Relaxed structures from a DFT study of the reaction Sc (adatom) + In (top layer) → Sc (top layer) + In (adatom) (an adatom's exchange into the top layer) on clean InN(11-20)

They can include metastable forms and reference structures, such as a clean host or a free molecule. Learned potentials proposed many of the starting structures, and made any amorphous part.

A slab (H16In40N40Sc, net moment 1 μB), relaxed in r2SCAN+rVV10 with the first 32 atoms held:
97
Lattice="12.2549 0 0 0 11.4112 0 0 0 22.5" pbc="T T F"
H 4.277 2.294 6
H 10.405 2.294 6
H 1.85 5.147 6
H 7.978 5.147 6
H 4.277 8 6
H 10.405 8 6
H 1.85 10.852 6
H 7.978 10.852 6
H 1.5 2.487 6.607
H 7.627 2.487 6.607
H 4.628 5.34 6.607
H 10.755 5.34 6.607
H 1.5 8.193 6.607
H 7.627 8.193 6.607
H 4.628 11.046 6.607
H 10.755 11.046 6.607
In 1.021 0 7.436
In 7.149 0 7.436
N 1.021 2.165 7.436
N 7.149 2.165 7.436
In 5.106 2.853 7.436
In 11.234 2.853 7.436
N 5.106 5.018 7.436
N 11.234 5.018 7.436
In 1.021 5.706 7.436
In 7.149 5.706 7.436
N 1.021 7.87 7.436
N 7.149 7.87 7.436
In 5.106 8.558 7.436
In 11.234 8.558 7.436
N 5.106 10.723 7.436
N 11.234 10.723 7.436
In 4.056 0.044 9.193
In 10.188 0.045 9.194
N 4.117 2.206 9.238
N 10.244 2.207 9.239
In 2.073 2.891 9.194
In 8.201 2.896 9.184
N 2.018 5.053 9.226
N 8.137 5.057 9.239
In 4.057 5.745 9.192
In 10.184 5.738 9.195
N 4.111 7.909 9.23
N 10.242 7.902 9.229
In 2.07 8.598 9.194
In 8.203 8.59 9.194
N 2.017 10.76 9.229
N 8.15 10.753 9.223
N 7.142 2.187 10.936
In 1.006 0.042 10.977
In 7.124 0.02 10.959
N 1.056 2.209 10.971
In 5.103 2.915 11.006
In 11.264 2.901 11
N 5.084 5.077 10.957
N 11.224 5.066 10.956
In 1.016 5.754 10.976
In 7.127 5.763 10.998
N 1.048 7.923 10.969
N 7.171 7.929 10.967
In 5.118 8.592 10.983
In 11.251 8.6 10.977
N 5.075 10.763 10.968
N 11.214 10.768 10.961
In 8.175 2.91 12.668
N 8.172 10.74 12.748
In 10.201 0.044 12.772
In 4.06 0.061 12.765
N 4.122 2.227 12.811
N 10.206 2.203 12.758
In 2.05 2.902 12.789
N 2.063 5.06 12.752
N 8.163 5.061 12.764
In 4.11 5.728 12.803
In 10.199 5.731 12.772
N 4.098 7.901 12.781
N 10.216 7.9 12.758
In 2.067 8.592 12.79
In 8.179 8.556 12.806
N 2.041 10.758 12.764
In 0.837 0.183 14.328
In 7.005 0.175 14.289
In 0.836 5.863 14.307
In 11.419 8.721 14.324
In 5.298 8.762 14.327
N 5.161 4.819 14.395
N 1.043 2.224 14.547
N 7.137 2.265 14.512
Sc 5.126 2.885 14.497
In 11.318 2.956 14.499
N 11.203 5.05 14.517
In 7.038 5.775 14.518
N 1.065 7.905 14.547
N 7.148 7.862 14.538
N 11.192 10.764 14.536
N 5.086 10.827 14.551
In 8.568 3.456 15.801
